Relaxed point defects in Pb2MgO5 (Cmcm)

Each is one defect in a periodic cell, named by the atoms that it adds and removes. Nearby atoms may have rearranged, and its site needn't be the most stable one. Unless it was free, the lattice is the bulk crystal's, which may come from another functional.

Ga in place of one Pb atom (GaMg10O50Pb19, charge -1), loosely relaxed in r2SCAN:
80
Lattice="0 0 -10.4585 0 10.8121 0 10.2932 5.4061 0" pbc="T T T"
Ga 0 1.47 -9.753
O 1.951 2.112 -9.701
Pb 2.058 6.88 -9.745
Pb 6.268 6.863 -9.747
O 4.153 7.542 -9.675
O 8.345 7.518 -9.7
O 0.001 7.638 -9.656
Pb 4.026 12.268 -9.748
Pb 8.235 12.284 -9.744
O 6.143 12.948 -9.677
O 2.044 4.832 -9.204
O 6.148 4.814 -9.219
O 4.136 10.22 -9.218
O 8.235 10.237 -9.201
O 0 10.427 -9.179
O 4.083 2.571 -7.859
Mg 1.97 3.325 -7.876
Mg 6.152 3.351 -7.856
O 10.292 7.886 -7.935
O 2.074 8.001 -7.853
O 6.212 7.977 -7.856
Mg 8.316 8.73 -7.874
Mg 4.142 8.757 -7.856
Mg 0 8.865 -7.889
O 8.219 13.407 -7.854
O 2.02 4.804 -6.475
O 6.167 4.804 -6.468
O 4.124 10.211 -6.467
O 8.267 10.211 -6.473
O 10.29 15.607 -6.435
O 2.054 2.155 -6.023
Pb 2.047 6.862 -5.974
Pb 6.188 6.859 -5.969
Pb 10.292 6.854 -6.021
O 4.123 7.549 -6.037
O 0 7.572 -6.031
O 8.238 7.561 -6.022
Pb 4.104 12.268 -5.97
Pb 8.245 12.269 -5.974
O 6.169 12.956 -6.034
O -0.001 3.24 -4.454
Pb 2.046 3.945 -4.505
Pb 6.174 3.932 -4.502
Pb 4.12 9.338 -4.502
Pb 0.001 9.362 -4.477
Pb 8.247 9.35 -4.504
O 4.113 3.244 -4.444
O 2.063 8.647 -4.436
O 6.179 8.649 -4.445
O 8.231 14.053 -4.436
O 0.002 0.607 -4.008
O 2.054 6.002 -4
O 6.186 5.988 -4.002
O 4.108 11.394 -4.004
O 8.244 11.408 -4
Mg 0.002 2.028 -2.589
O 2.049 2.833 -2.626
Mg 6.199 7.439 -2.616
Mg 2.037 7.454 -2.599
O 4.126 8.22 -2.611
O 8.242 8.24 -2.624
O 0.001 8.297 -2.575
Mg 4.094 12.846 -2.617
Mg 8.258 12.86 -2.599
O 6.167 13.625 -2.612
O 2.035 5.98 -1.236
O 6.197 5.973 -1.249
O 4.108 11.38 -1.25
O 8.27 11.386 -1.236
O 0.002 0.713 -1.118
O 4.088 3.241 -0.794
O 6.204 8.646 -0.792
O 2.061 8.67 -0.776
O 8.231 14.075 -0.775
O -0.001 3.225 -0.735
Pb 2.012 3.915 -0.693
Pb 6.158 3.925 -0.714
Pb 4.136 9.333 -0.714
Pb 8.282 9.322 -0.69
Pb 0 9.499 -0.656

Ga in place of one Pb atom (GaMg10O50Pb19, charge +1), loosely relaxed in r2SCAN:
80
Lattice="0 0 -10.4585 0 10.8121 0 10.2932 5.4061 0" pbc="T T T"
O 1.603 1.244 -10.44
Pb 4.138 12.179 -9.811
Pb 2.053 6.835 -9.696
Pb 6.223 6.853 -9.716
O 4.131 7.496 -9.657
Pb 8.267 12.301 -9.748
O 8.287 7.545 -9.621
O 0.021 7.672 -9.637
O 6.174 12.97 -9.623
Ga 10.117 6.961 -9.541
O 9.958 15.889 -9.314
O 1.933 4.688 -9.244
O 6.02 4.81 -9.217
O 4.101 10.164 -9.246
O 8.207 10.256 -9.201
O 3.727 2.402 -8.009
O 0.137 2.494 -7.934
Mg 6.308 3.416 -7.857
Mg 10.237 14.319 -7.89
O 2.052 8.005 -7.85
O 6.183 7.991 -7.831
Mg 4.133 8.748 -7.842
Mg 8.234 8.795 -7.837
O 8.252 13.435 -7.848
Mg 1.955 3.44 -7.708
O 6.262 4.842 -6.465
O 4.155 10.219 -6.475
O 2.121 4.915 -6.448
O 8.35 10.249 -6.45
O 0.072 10.289 -6.445
O 6.095 12.995 -6.142
O 4.112 7.586 -5.999
O 8.264 7.607 -6.044
Pb 4.053 12.261 -5.995
Pb 8.204 12.295 -5.966
O 10.262 13.044 -6.003
O 2.024 2.234 -5.915
Pb 6.185 6.889 -5.945
Pb 10.287 6.906 -5.913
Pb 2.028 6.955 -5.922
O 4.114 3.257 -4.46
Pb 2.073 4.024 -4.493
Pb 6.15 3.957 -4.504
Pb 4.137 9.362 -4.493
Pb 8.249 9.388 -4.472
Pb 10.273 14.781 -4.49
O 0.009 3.282 -4.42
O 2.052 8.696 -4.414
O 6.207 8.657 -4.418
O 8.196 14.059 -4.435
O 1.955 6.047 -3.964
O 6.132 6.002 -3.993
O 4.032 11.41 -4.019
O 8.111 11.439 -3.993
O 10.178 5.996 -3.897
Mg 0.079 2.072 -2.577
O 2.051 2.889 -2.633
Mg 6.206 7.428 -2.599
Mg 2.036 7.477 -2.577
O 4.123 8.204 -2.621
O 8.294 8.245 -2.583
Mg 4.1 12.821 -2.623
Mg 8.231 12.875 -2.589
O 6.119 13.65 -2.583
O 10.286 13.74 -2.566
O 4.349 11.332 -1.283
O 1.059 0.643 -1.211
O 2.003 5.981 -1.208
O 6.282 5.963 -1.224
O 8.377 11.39 -1.232
Pb 1.961 3.937 -0.76
O 6.2 8.608 -0.775
O 8.231 14.087 -0.776
O 3.996 3.163 -0.71
Pb 6.134 3.924 -0.704
O 2.076 8.608 -0.748
Pb 4.134 9.286 -0.734
Pb 8.247 9.337 -0.678
Pb 0.054 9.434 -0.66
O 10.257 8.452 -0.633

Ga in place of one Pb atom (GaMg10O50Pb19, charge +3), loosely relaxed in r2SCAN:
80
Lattice="0 0 -10.4585 0 10.8121 0 10.2932 5.4061 0" pbc="T T T"
Pb 6.161 6.858 -9.71
O 4.089 7.558 -9.698
Pb 4.254 12.209 -9.75
Pb 8.249 12.254 -9.709
Pb 2.05 6.843 -9.645
O 8.223 7.553 -9.558
O 0.008 7.667 -9.629
O 6.216 12.999 -9.572
Ga 9.994 6.948 -9.531
O 9.988 15.895 -9.449
O 1.884 4.693 -9.279
O 3.933 10.193 -9.257
O 5.979 4.814 -9.23
O 8.226 10.21 -9.205
O 0.239 2.396 -7.983
O 3.782 2.446 -7.979
Mg 10.23 14.297 -7.864
Mg 6.297 3.442 -7.838
O 2.041 8.009 -7.84
O 6.108 8.007 -7.832
Mg 4.085 8.786 -7.824
Mg 8.092 8.818 -7.814
O 8.263 13.442 -7.847
Mg 1.986 3.438 -7.733
O 2.1 4.948 -6.482
O 6.227 4.872 -6.465
O 0 10.306 -6.462
O 4.179 10.251 -6.466
O 8.252 10.298 -6.482
O 8.252 7.629 -6.086
O 6.097 13.037 -6.121
O 4.089 7.621 -5.963
Pb 4.074 12.281 -5.968
O 10.254 13.067 -5.993
O 2.038 2.258 -5.914
Pb 6.161 6.905 -5.938
Pb 10.284 6.921 -5.948
Pb 2.011 6.969 -5.893
Pb 8.189 12.334 -5.949
Pb 2.081 4.027 -4.533
Pb 6.141 3.981 -4.504
O 10.273 8.715 -4.489
Pb 4.127 9.375 -4.492
Pb 8.217 9.416 -4.522
Pb 10.25 14.806 -4.497
O 4.105 3.255 -4.404
O 2.026 8.705 -4.404
O 6.209 8.653 -4.399
O 8.183 14.075 -4.415
O 6.144 6.016 -3.986
O 4.011 11.41 -3.99
O 8.104 11.441 -3.995
O 1.971 6.027 -3.947
O 10.256 6.012 -3.883
Mg 10.283 7.608 -2.723
O 1.959 2.923 -2.62
Mg 6.191 7.436 -2.595
Mg 2.043 7.515 -2.61
O 4.113 8.227 -2.607
O 8.337 8.294 -2.572
Mg 4.161 12.81 -2.598
Mg 8.174 12.829 -2.581
O 6.113 13.669 -2.571
O 10.254 13.7 -2.584
O 6.293 5.983 -1.217
O 2.003 6.089 -1.177
O 4.542 11.363 -1.229
O 8.439 11.354 -1.197
O 1.668 11.049 -1.129
Pb 1.981 4.007 -0.802
O 6.219 8.608 -0.762
O 2.04 8.762 -0.792
Pb 4.173 9.332 -0.752
O 8.167 14.017 -0.779
O 3.97 3.148 -0.708
Pb 6.109 3.952 -0.717
Pb 8.276 9.294 -0.67
Pb 10.209 14.682 -0.691
O 0.078 2.721 -0.607
O 1.782 0.967 -0.084

Ga in place of one Pb atom (GaMg10O50Pb19, atomic moments summing to 0.9 μB), loosely relaxed in r2SCAN:
80
Lattice="0 0 -10.4585 0 10.8121 0 10.2932 5.4061 0" pbc="T T T"
Ga 0.001 1.609 -9.698
O 1.956 2.131 -9.683
Pb 2.08 6.874 -9.747
Pb 6.262 6.866 -9.742
O 8.34 7.533 -9.683
O 4.152 7.552 -9.685
O 0 7.694 -9.679
Pb 4.03 12.271 -9.741
Pb 8.213 12.274 -9.746
O 6.142 12.958 -9.688
O 2.024 4.835 -9.209
O 6.156 4.816 -9.224
O 4.129 10.222 -9.223
O 8.242 10.236 -9.206
O 0.003 10.526 -9.139
O 4.085 2.575 -7.856
Mg 1.992 3.341 -7.865
Mg 6.148 3.357 -7.858
O 10.291 7.936 -7.915
O 2.062 7.995 -7.862
O 6.209 7.978 -7.854
Mg 8.297 8.745 -7.863
Mg 0.003 8.784 -7.874
Mg 4.147 8.764 -7.857
O 8.229 13.396 -7.865
O 2.025 4.804 -6.467
O 6.169 4.806 -6.471
O 4.124 10.213 -6.47
O 8.273 10.21 -6.465
O 10.278 15.653 -6.535
Pb -0.001 1.475 -6.001
O 2.051 2.156 -6.021
Pb 2.064 6.853 -5.973
Pb 6.187 6.857 -5.968
O 0.001 7.582 -6.039
O 4.124 7.556 -6.037
O 8.241 7.56 -6.017
Pb 4.106 12.266 -5.969
Pb 8.229 12.259 -5.975
O 6.169 12.962 -6.036
Pb 2.048 3.94 -4.496
Pb 6.17 3.935 -4.508
O 2.054 8.649 -4.461
Pb 4.124 9.342 -4.506
Pb 8.245 9.343 -4.496
O 8.238 14.052 -4.458
Pb 10.291 14.749 -4.534
O 0 3.216 -4.437
O 4.11 3.239 -4.436
O 6.182 8.645 -4.433
O 0.007 0.562 -3.999
O 2.052 5.996 -4
O 6.183 5.986 -4.002
O 4.11 11.393 -4.004
O 8.238 11.401 -4.001
Mg 0.004 2.008 -2.574
O 2.034 2.814 -2.614
Mg 2.048 7.447 -2.614
Mg 6.195 7.435 -2.617
O 4.112 8.227 -2.611
O 8.259 8.22 -2.612
O 0.002 8.268 -2.615
Mg 4.096 12.842 -2.619
Mg 8.248 12.851 -2.614
O 6.179 13.631 -2.612
O 2.015 5.982 -1.236
O 6.212 5.979 -1.245
O 4.093 11.388 -1.245
O 8.299 11.387 -1.236
O 0.005 0.635 -0.982
O 4.082 3.24 -0.798
O 6.208 8.645 -0.8
O 2.057 8.674 -0.776
O 8.237 14.076 -0.779
Pb 2.016 3.917 -0.698
Pb 6.145 3.936 -0.72
O 10.292 8.574 -0.727
Pb 4.15 9.344 -0.72
Pb 8.275 9.322 -0.694
Pb 0 9.384 -0.725

Ga in place of one Pb atom (GaMg10O50Pb19, charge +2, atomic moments summing to 0.9 μB), loosely relaxed in r2SCAN:
80
Lattice="0 0 -10.4585 0 10.8121 0 10.2932 5.4061 0" pbc="T T T"
O 1.746 1.14 -10.338
Pb 4.227 12.195 -9.767
Pb 2.058 6.837 -9.681
Pb 6.185 6.853 -9.715
O 4.111 7.521 -9.679
Pb 8.259 12.284 -9.732
O 8.243 7.557 -9.571
O 0.012 7.669 -9.62
O 6.205 12.992 -9.611
Ga 10.037 6.958 -9.537
O 9.951 15.895 -9.408
O 1.896 4.679 -9.277
O 5.982 4.811 -9.229
O 4.006 10.178 -9.246
O 8.201 10.237 -9.214
O 0.209 2.439 -7.972
O 3.811 2.45 -7.981
Mg 10.223 14.304 -7.874
Mg 6.263 3.424 -7.847
O 2.047 8.005 -7.85
O 6.134 8.001 -7.831
Mg 4.108 8.766 -7.833
Mg 8.12 8.819 -7.828
O 8.242 13.447 -7.849
Mg 1.994 3.437 -7.73
O 2.126 4.926 -6.474
O 6.223 4.856 -6.466
O 4.186 10.238 -6.466
O 0.02 10.306 -6.463
O 8.277 10.285 -6.477
O 8.251 7.623 -6.075
O 6.096 13.019 -6.11
O 4.095 7.602 -5.979
Pb 4.067 12.272 -5.973
Pb 8.193 12.328 -5.96
O 10.255 13.06 -6.005
O 2.034 2.246 -5.925
Pb 6.165 6.893 -5.943
Pb 10.281 6.927 -5.946
Pb 2.016 6.958 -5.918
Pb 2.081 4.023 -4.521
Pb 6.146 3.97 -4.502
O 10.281 8.727 -4.486
Pb 4.122 9.36 -4.492
Pb 8.216 9.414 -4.511
Pb 10.261 14.803 -4.499
O 4.108 3.254 -4.416
O 2.03 8.697 -4.415
O 6.198 8.655 -4.411
O 8.195 14.078 -4.423
O 1.955 6.034 -3.965
O 6.143 6.009 -3.989
O 3.994 11.403 -3.999
O 8.102 11.448 -3.998
O 10.231 6.02 -3.9
Mg 10.286 7.599 -2.71
O 1.983 2.885 -2.636
Mg 6.19 7.436 -2.598
Mg 2.04 7.48 -2.592
O 4.11 8.209 -2.613
O 8.305 8.282 -2.598
Mg 4.129 12.805 -2.603
Mg 8.209 12.851 -2.584
O 6.122 13.657 -2.576
O 10.272 13.728 -2.578
O 1.992 6.002 -1.203
O 6.31 5.973 -1.224
O 4.485 11.343 -1.246
O 8.44 11.361 -1.214
O 1.561 11.291 -1.031
Pb 1.965 3.953 -0.792
O 2.048 8.618 -0.765
O 6.199 8.605 -0.768
O 8.213 14.046 -0.779
O 3.981 3.144 -0.714
Pb 6.128 3.938 -0.714
Pb 4.126 9.31 -0.741
Pb 8.26 9.3 -0.68
Pb 10.291 14.734 -0.671
O 0.002 2.836 -0.641
